Relaxed crystal structures

Mg3Al2N4 (P63/mmc), relaxed in HSE06:
{"group": "P6_3/mmc", "cell": {"a": 3.304, "c": 21.661}, "sites": [["Mg", "2c", "1/3", "2/3", 0.25], ["Mg", "4f", "1/3", "2/3", 0.0456], ["Al", "4e", 0, 0, 0.1618], ["N", "2a", 0, 0, 0], ["N", "2b", 0, 0, 0.25], ["N", "4f", "1/3", "2/3", 0.1419]]}

Be3Al2N4 (P63/mmc), relaxed in HSE06:
{"group": "P6_3/mmc", "cell": {"a": 3.006, "c": 19.419}, "sites": [["Be", "2c", "1/3", "2/3", 0.25], ["Be", "4f", "1/3", "2/3", 0.0378], ["Al", "4e", 0, 0, 0.1497], ["N", "2a", 0, 0, 0], ["N", "2b", 0, 0, 0.25], ["N", "4f", "1/3", "2/3", 0.1245]]}

GaAlN2 (R3m), relaxed in HSE06:
{"group": "R3m", "cell": {"a": 3.134, "c": 30.713}, "sites": [["Ga", "3a", 0, 0, 0], ["Ga", "3a", 0, 0, 0.7518], ["Al", "3a", 0, 0, 0.5018], ["Al", "3a", 0, 0, 0.2501], ["N", "3a", 0, 0, 0.0633], ["N", "3a", 0, 0, 0.8155], ["N", "3a", 0, 0, 0.5635], ["N", "3a", 0, 0, 0.3113]]}

Be3Al4N6 (P63/mmc), relaxed in HSE06:
{"group": "P6_3/mmc", "cell": {"a": 3.057, "c": 29.046}, "sites": [["Be", "2b", 0, 0, 0.25], ["Be", "4f", "1/3", "2/3", 0.0252], ["Al", "4e", 0, 0, 0.0985], ["Al", "4f", "1/3", "2/3", 0.1834], ["N", "2a", 0, 0, 0], ["N", "2c", "1/3", "2/3", 0.25], ["N", "4f", "1/3", "2/3", 0.0828], ["N", "4e", 0, 0, 0.1669]]}

ScAl3N4 (Pm-3m), relaxed in HSE06:
{"group": "Pm-3m", "cell": {"a": 4.179}, "sites": [["Sc", "1a", 0, 0, 0], ["Al", "3c", 0, 0.5, 0.5], ["N", "1b", 0.5, 0.5, 0.5], ["N", "3d", 0.5, 0, 0]]}
